Relaxed structures from a DFT study of CF2 adsorbed on hydroxylated β-Ga2O3(010), with 5.8 terminal OH and 5.8 bridging OH per nm²

They can include metastable forms and reference structures, such as a clean host or a free molecule. Learned potentials proposed many of the starting structures, and made any amorphous part.

A slab (CF2Ga48H32O88), relaxed in r2SCAN+rVV10 with the first 64 atoms held:
171
Lattice="11.595 0 0 -2.9132 11.8541 0 0 0 29" pbc="T T F"
H 0.086 2.013 5
H 5.877 2.017 5.003
H 3.481 5.823 5.08
H 9.279 5.826 5.08
H 0.776 6.104 5.14
H 6.575 6.106 5.142
H 3.143 9.469 5.338
H 8.938 9.467 5.337
O 2.661 6.245 5.365
O 8.458 6.245 5.366
O -0.102 5.953 5.536
O 5.697 5.956 5.538
O 2.764 10.25 5.752
O 8.56 10.249 5.751
O -0.211 1.915 5.909
O 5.583 1.913 5.912
H -0.789 7.461 6.334
H 5.008 7.463 6.335
H 4.661 0.448 6.402
H 10.461 0.448 6.402
H -1.98 11.414 6.382
H 3.818 11.414 6.382
H 4.384 3.201 6.571
H 10.173 3.206 6.567
Ga 0.117 4.928 7.009
Ga 5.914 4.929 7.009
Ga 2.827 6.977 6.999
Ga 8.624 6.977 7
O 1.466 0.061 7.066
O 7.263 0.061 7.067
O -1.32 7.886 7.054
O 4.476 7.888 7.054
O 1.3 11.826 7.138
O 7.098 11.827 7.137
O 1.547 3.789 7.156
O 7.344 3.789 7.156
O 4.306 3.982 7.152
O 10.102 3.982 7.155
O 1.374 8.075 7.207
O 7.172 8.075 7.207
Ga 1.709 9.922 7.244
Ga 7.506 9.922 7.244
Ga 1.116 1.959 7.26
Ga 6.912 1.959 7.261
Ga 2.921 4.041 8.534
Ga 8.717 4.042 8.535
Ga 4.236 1.048 8.644
Ga 10.034 1.049 8.644
O 2.686 2.036 8.598
O 8.483 2.036 8.598
O 0.06 5.902 8.586
O 5.857 5.903 8.587
O 2.857 5.961 8.554
O 8.654 5.961 8.554
Ga -0.029 7.827 8.558
Ga 5.768 7.827 8.558
O 0.17 9.835 8.603
O 5.967 9.835 8.604
Ga -1.381 10.825 8.586
Ga 4.416 10.825 8.587
O 2.834 9.941 8.747
O 8.632 9.941 8.747
O 0.025 1.931 8.768
O 5.823 1.93 8.769
O 9.94 3.964 10.043
Ga -0.038 4.817 10.048
O -1.3 7.886 10.029
O 4.501 7.859 10.047
O 1.547 3.85 10.134
O 7.329 3.853 10.137
O 4.128 4.01 10.101
Ga 5.75 4.847 10.085
Ga 2.888 6.98 10.095
Ga 8.698 6.999 10.072
O 1.326 8.001 10.123
O 7.13 8.008 10.136
O -1.392 11.829 10.148
O 4.286 0.046 10.184
O 10.068 0.052 10.188
Ga 1.339 1.885 10.224
Ga 7.121 1.873 10.219
Ga 1.545 9.985 10.197
Ga 7.351 9.995 10.204
O 4.396 11.819 10.15
O 0.022 5.887 11.538
Ga -0.129 7.806 11.546
Ga 8.768 4.039 11.555
O 5.846 5.897 11.604
O 8.606 5.951 11.589
Ga 5.68 7.812 11.553
O 0.088 9.806 11.616
O 5.904 9.787 11.629
Ga 4.363 1.056 11.729
Ga 10.162 1.088 11.719
O 0.19 1.921 11.745
O 5.965 1.939 11.748
O 2.802 2.064 11.679
O 8.563 2.061 11.656
Ga 2.97 4.057 11.658
O 2.814 5.983 11.658
O 2.726 9.904 11.709
O 8.523 9.957 11.726
Ga -1.462 10.839 11.707
Ga 4.328 10.786 11.679
O 10.059 3.979 12.987
Ga 0.075 4.83 13.024
O -1.425 7.875 12.996
O 1.621 3.875 13.147
Ga 5.872 4.913 13.145
Ga 8.627 6.939 13.136
O 4.413 7.848 13.054
O 1.218 7.952 13.087
O 10.095 0.057 13.237
Ga 7.223 1.876 13.249
O 7.407 3.909 13.214
O 4.246 4.108 13.156
Ga 2.796 7.012 13.188
O 7.08 7.946 13.151
Ga 1.433 9.929 13.176
Ga 7.288 9.995 13.201
O 1.366 11.834 13.217
O 4.396 11.803 13.223
Ga 1.459 1.917 13.277
O -1.413 11.839 13.269
Ga 9.004 3.984 14.522
O 0.047 5.953 14.485
Ga -0.289 7.843 14.499
Ga 5.614 7.905 14.472
O 5.881 9.739 14.519
O 8.602 2.142 14.626
O 0.061 9.684 14.571
O 2.771 9.809 14.638
O 5.922 1.747 14.663
O 0.084 1.958 14.685
O 2.891 2.083 14.667
O 8.629 5.884 14.687
O 5.829 6.035 14.662
O 8.554 9.904 14.727
Ga 4.382 10.783 14.744
Ga 4.28 0.883 14.828
Ga 10.054 1.037 14.809
Ga 3.43 3.844 14.824
Ga -1.381 10.792 14.802
O 2.701 6.6 15.001
H 0.003 2.754 15.245
H 5.858 2.542 15.264
H -0.274 5.47 15.276
H 5.601 5.452 15.422
H 9.188 6.388 15.353
H 2.244 10.121 15.407
H 8.021 10.335 15.439
C 2.744 5.508 15.72
O 5.086 3.776 15.847
O 10.341 4.021 15.846
O -1.341 7.499 15.991
O 1.577 11.711 16.299
O 7.295 11.823 16.259
O 5.017 8.045 16.375
H -1.682 8.276 16.443
F 1.602 5.336 16.471
O 4.523 11.081 16.528
O -1.195 11.485 16.45
H 4.339 7.388 16.644
H 6.419 11.614 16.628
H 0.936 0.116 16.735
H 4.765 8.95 16.653
H 0.698 11.562 16.692
H 4.924 3.881 16.789
H 10.076 4.088 16.766
F 3.7 5.815 16.827
H 3.711 11.483 16.869

A slab (CF2Ga48H32O88), relaxed in r2SCAN+rVV10 with the first 64 atoms held:
171
Lattice="11.595 0 0 -2.9132 11.8541 0 0 0 29" pbc="T T F"
H 0.086 2.013 5
H 5.877 2.017 5.003
H 3.481 5.823 5.08
H 9.279 5.826 5.08
H 0.776 6.104 5.14
H 6.575 6.106 5.142
H 3.143 9.469 5.338
H 8.938 9.467 5.337
O 2.661 6.245 5.365
O 8.458 6.245 5.366
O -0.102 5.953 5.536
O 5.697 5.956 5.538
O 2.764 10.25 5.752
O 8.56 10.249 5.751
O -0.211 1.915 5.909
O 5.583 1.913 5.912
H -0.789 7.461 6.334
H 5.008 7.463 6.335
H 4.661 0.448 6.402
H 10.461 0.448 6.402
H -1.98 11.414 6.382
H 3.818 11.414 6.382
H 4.384 3.201 6.571
H 10.173 3.206 6.567
Ga 0.117 4.928 7.009
Ga 5.914 4.929 7.009
Ga 2.827 6.977 6.999
Ga 8.624 6.977 7
O 1.466 0.061 7.066
O 7.263 0.061 7.067
O -1.32 7.886 7.054
O 4.476 7.888 7.054
O 1.3 11.826 7.138
O 7.098 11.827 7.137
O 1.547 3.789 7.156
O 7.344 3.789 7.156
O 4.306 3.982 7.152
O 10.102 3.982 7.155
O 1.374 8.075 7.207
O 7.172 8.075 7.207
Ga 1.709 9.922 7.244
Ga 7.506 9.922 7.244
Ga 1.116 1.959 7.26
Ga 6.912 1.959 7.261
Ga 2.921 4.041 8.534
Ga 8.717 4.042 8.535
Ga 4.236 1.048 8.644
Ga 10.034 1.049 8.644
O 2.686 2.036 8.598
O 8.483 2.036 8.598
O 0.06 5.902 8.586
O 5.857 5.903 8.587
O 2.857 5.961 8.554
O 8.654 5.961 8.554
Ga -0.029 7.827 8.558
Ga 5.768 7.827 8.558
O 0.17 9.835 8.603
O 5.967 9.835 8.604
Ga -1.381 10.825 8.586
Ga 4.416 10.825 8.587
O 2.834 9.941 8.747
O 8.632 9.941 8.747
O 0.025 1.931 8.768
O 5.823 1.93 8.769
O 9.943 3.979 10.046
O -1.29 7.874 10.04
O 4.503 7.873 10.038
O 1.55 3.844 10.14
O 7.331 3.852 10.131
O 4.126 3.986 10.109
Ga -0.03 4.826 10.064
Ga 5.745 4.832 10.067
Ga 2.902 6.978 10.094
Ga 8.697 6.998 10.075
O 1.337 8 10.136
O 7.133 8.015 10.126
O -1.378 11.829 10.146
O 4.282 0.05 10.193
O 10.062 0.047 10.175
Ga 1.339 1.882 10.201
Ga 7.121 1.877 10.223
Ga 1.553 9.985 10.205
Ga 7.349 9.997 10.201
O 4.384 11.823 10.155
Ga 5.694 7.834 11.546
Ga 8.78 4.047 11.561
O 0.055 5.882 11.568
O 5.835 5.908 11.557
O 2.83 5.968 11.647
O 8.603 5.961 11.597
Ga -0.115 7.797 11.557
O 0.104 9.793 11.632
O 5.901 9.818 11.618
Ga 4.361 1.053 11.742
Ga 10.131 1.071 11.707
O 0.155 1.913 11.689
O 2.792 2.052 11.716
O 8.557 2.065 11.654
Ga 2.972 4.043 11.679
O 2.721 9.93 11.726
O 8.532 9.964 11.713
Ga -1.45 10.824 11.699
Ga 4.329 10.812 11.704
O 5.952 1.952 11.753
O 10.078 4.005 12.995
O -1.388 7.835 13.017
O 4.43 7.902 13.01
Ga 0.099 4.85 13.08
Ga 5.902 4.922 13.081
Ga 8.616 6.961 13.143
O 1.26 7.933 13.14
O 7.101 8.005 13.1
O 10.047 0.042 13.221
Ga 1.353 1.902 13.198
O 1.624 3.839 13.164
O 7.428 3.907 13.178
O 4.262 4.106 13.194
Ga 2.851 7.014 13.162
Ga 1.457 9.924 13.202
Ga 7.292 9.988 13.195
O 4.284 0 13.254
Ga 7.191 1.903 13.263
O -1.417 11.837 13.252
O 4.337 11.831 13.258
O -0.043 1.96 14.537
Ga 9.013 3.985 14.521
O 6.042 6.091 14.509
Ga -0.261 7.832 14.518
Ga 5.591 7.924 14.49
O 8.549 2.155 14.635
O 0.174 5.93 14.592
O 0.067 9.688 14.555
O 5.901 9.753 14.555
O 5.777 1.962 14.655
O 8.702 5.892 14.677
O 2.792 9.805 14.678
O 8.568 9.908 14.71
Ga 9.972 1.007 14.802
O 2.996 6.167 14.835
Ga -1.373 10.802 14.803
Ga 4.406 10.78 14.786
Ga 4.335 0.83 14.884
O 2.692 1.802 14.864
Ga 3.518 4.379 14.886
H -0.026 2.693 15.177
H 5.742 2.774 15.215
H -0.259 5.449 15.335
H 5.832 5.566 15.333
H 9.245 6.382 15.36
H 2.261 10.148 15.439
H 8.035 10.313 15.435
H 3.571 6.769 15.458
C 2.694 2.821 15.781
O 10.323 4.021 15.861
O 5.161 4.288 15.899
O -1.285 7.509 16.025
O 4.629 7.626 16.068
O 1.631 11.6 16.306
O 7.326 11.85 16.268
F 1.472 2.962 16.375
O 4.552 11.46 16.442
H -1.632 8.295 16.458
H 4.346 8.415 16.54
O -1.185 11.379 16.496
H 0.753 11.485 16.715
H 6.464 11.668 16.68
H 0.957 0.016 16.805
F 3.509 2.398 16.838
H 10.04 3.972 16.777
H 5.002 4.11 16.83
H 3.701 11.767 16.781

A slab (CF2Ga48H32O88), relaxed in r2SCAN+rVV10 with the first 64 atoms held:
171
Lattice="11.595 0 0 -2.9132 11.8541 0 0 0 29" pbc="T T F"
H 0.086 2.013 5
H 5.877 2.017 5.003
H 3.481 5.823 5.08
H 9.279 5.826 5.08
H 0.776 6.104 5.14
H 6.575 6.106 5.142
H 3.143 9.469 5.338
H 8.938 9.467 5.337
O 2.661 6.245 5.365
O 8.458 6.245 5.366
O -0.102 5.953 5.536
O 5.697 5.956 5.538
O 2.764 10.25 5.752
O 8.56 10.249 5.751
O -0.211 1.915 5.909
O 5.583 1.913 5.912
H -0.789 7.461 6.334
H 5.008 7.463 6.335
H 4.661 0.448 6.402
H 10.461 0.448 6.402
H -1.98 11.414 6.382
H 3.818 11.414 6.382
H 4.384 3.201 6.571
H 10.173 3.206 6.567
Ga 0.117 4.928 7.009
Ga 5.914 4.929 7.009
Ga 2.827 6.977 6.999
Ga 8.624 6.977 7
O 1.466 0.061 7.066
O 7.263 0.061 7.067
O -1.32 7.886 7.054
O 4.476 7.888 7.054
O 1.3 11.826 7.138
O 7.098 11.827 7.137
O 1.547 3.789 7.156
O 7.344 3.789 7.156
O 4.306 3.982 7.152
O 10.102 3.982 7.155
O 1.374 8.075 7.207
O 7.172 8.075 7.207
Ga 1.709 9.922 7.244
Ga 7.506 9.922 7.244
Ga 1.116 1.959 7.26
Ga 6.912 1.959 7.261
Ga 2.921 4.041 8.534
Ga 8.717 4.042 8.535
Ga 4.236 1.048 8.644
Ga 10.034 1.049 8.644
O 2.686 2.036 8.598
O 8.483 2.036 8.598
O 0.06 5.902 8.586
O 5.857 5.903 8.587
O 2.857 5.961 8.554
O 8.654 5.961 8.554
Ga -0.029 7.827 8.558
Ga 5.768 7.827 8.558
O 0.17 9.835 8.603
O 5.967 9.835 8.604
Ga -1.381 10.825 8.586
Ga 4.416 10.825 8.587
O 2.834 9.941 8.747
O 8.632 9.941 8.747
O 0.025 1.931 8.768
O 5.823 1.93 8.769
O 4.151 3.977 10.047
O 9.943 3.974 10.05
O -1.295 7.88 10.039
O 4.507 7.882 10.04
O 1.543 3.85 10.126
O 7.336 3.84 10.141
Ga -0.038 4.833 10.064
Ga 5.762 4.837 10.069
Ga 2.899 7.007 10.071
Ga 8.694 7 10.077
O 1.329 8.016 10.137
O 7.128 8.015 10.142
O 4.272 0.048 10.185
O 10.072 0.047 10.184
Ga 1.334 1.871 10.212
Ga 7.128 1.86 10.225
Ga 1.55 9.992 10.208
Ga 7.345 9.992 10.213
O -1.401 11.816 10.155
O 4.396 11.805 10.173
Ga 8.778 4.038 11.566
Ga 2.982 4.053 11.559
O 0.036 5.897 11.562
O 5.852 5.899 11.568
O 2.819 5.969 11.59
O 8.607 5.957 11.598
Ga -0.129 7.814 11.563
Ga 5.672 7.818 11.569
O 0.086 9.802 11.646
Ga 4.351 1.062 11.727
Ga 10.156 1.065 11.723
O 0.174 1.928 11.73
O 2.779 2.062 11.651
O 8.572 2.051 11.67
O 5.887 9.806 11.658
O 8.501 9.945 11.743
O 2.703 9.951 11.741
Ga -1.483 10.816 11.711
O 5.977 1.899 11.756
Ga 4.319 10.817 11.75
O 4.297 4.005 12.996
O 10.078 4.001 13.008
O -1.419 7.846 13.018
O 4.39 7.843 13.018
O 1.643 3.931 13.141
Ga 0.073 4.888 13.081
Ga 5.883 4.892 13.089
Ga 2.799 6.969 13.137
Ga 8.589 6.963 13.142
O 1.229 7.931 13.144
O 10.072 0.038 13.248
Ga 1.419 1.911 13.235
O 7.432 3.894 13.187
O 7.036 7.951 13.161
Ga 1.432 9.959 13.213
Ga 7.231 9.959 13.232
O 4.257 0.034 13.253
Ga 7.208 1.88 13.274
O -1.434 11.833 13.263
O 4.36 11.808 13.333
Ga 3.212 4.018 14.51
Ga 8.997 3.991 14.525
Ga -0.299 7.839 14.524
Ga 5.491 7.863 14.541
O 0.024 2.029 14.592
O 2.764 2.194 14.613
O 0.102 5.939 14.607
O 5.911 5.959 14.6
O 0.06 9.686 14.591
O 5.843 9.711 14.611
O 2.773 9.811 14.635
O 5.825 1.941 14.667
O 8.575 2.144 14.665
O 2.859 5.903 14.679
O 8.653 5.89 14.677
O 8.558 9.859 14.708
Ga 4.186 1.054 14.79
Ga 10.044 1.053 14.791
Ga -1.395 10.786 14.796
Ga 4.378 10.81 14.913
H -0.005 2.773 15.219
H 5.766 2.72 15.252
H -0.358 5.459 15.335
H 5.465 5.478 15.335
H 3.398 6.411 15.363
H 9.181 6.395 15.363
H 8.042 10.267 15.439
H 2.26 9.862 15.457
O 4.54 4.034 15.855
O 10.309 4.043 15.883
O -1.341 7.511 16.023
O 4.451 7.489 16.024
O 10.426 0.054 16.243
O 4.251 0.147 16.342
O -1.274 11.511 16.437
H 4.134 8.24 16.538
H -1.691 8.289 16.465
H 0.794 0.056 16.689
H 0.43 11.841 16.679
H 4.245 4.022 16.77
H 10.001 4.045 16.793
H 6.779 11.708 16.836
C 4.183 11.158 16.925
H 5.527 0.338 17.111
F 3.49 9.938 17.297
O 6.483 0.331 17.467
F 5.388 11.004 17.59
